Relaxed crystal structures

WNi3 (P63/mmc), relaxed in r2SCAN:
{"group": "P6_3/mmc", "cell": {"a": 5.035, "c": 4.236}, "sites": [["W", "2c", "1/3", "2/3", 0.25], ["Ni", "6h", 0.8325, 0.665, 0.25]]}

W2Ni3B (P63/mmc), relaxed in r2SCAN:
{"group": "P6_3/mmc", "cell": {"a": 4.644, "c": 7.177}, "sites": [["W", "4f", "1/3", "2/3", 0.0609], ["Ni", "6h", 0.8352, 0.6704, 0.25], ["B", "2a", 0, 0, 0]]}

W2Ni3B (P63/mmc), no spin, relaxed in r2SCAN:
{"group": "P6_3/mmc", "cell": {"a": 4.629, "c": 7.205}, "sites": [["W", "4f", "1/3", "2/3", 0.0606], ["Ni", "6h", 0.8353, 0.6706, 0.25], ["B", "2a", 0, 0, 0]]}

W2Ni3As (P63/mmc), relaxed in r2SCAN:
{"group": "P6_3/mmc", "cell": {"a": 4.779, "c": 7.508}, "sites": [["W", "4f", "1/3", "2/3", 0.066], ["Ni", "6h", 0.8291, 0.6582, 0.25], ["As", "2a", 0, 0, 0]]}

NiB (P63/mmc), relaxed in r2SCAN:
{"group": "P6_3/mmc", "cell": {"a": 3.343, "c": 3.47}, "sites": [["Ni", "2c", "1/3", "2/3", 0.25], ["B", "2a", 0, 0, 0]]}

W2Co3Ni3 (P63/mmc), relaxed in r2SCAN:
{"group": "P6_3/mmc", "cell": {"a": 5.053, "c": 8.265}, "sites": [["W", "2a", 0, 0, 0], ["W", "2c", "1/3", "2/3", 0.25], ["Ni", "6g", 0.5, 0, 0], ["Co", "6h", 0.8293, 0.6586, 0.25]]}
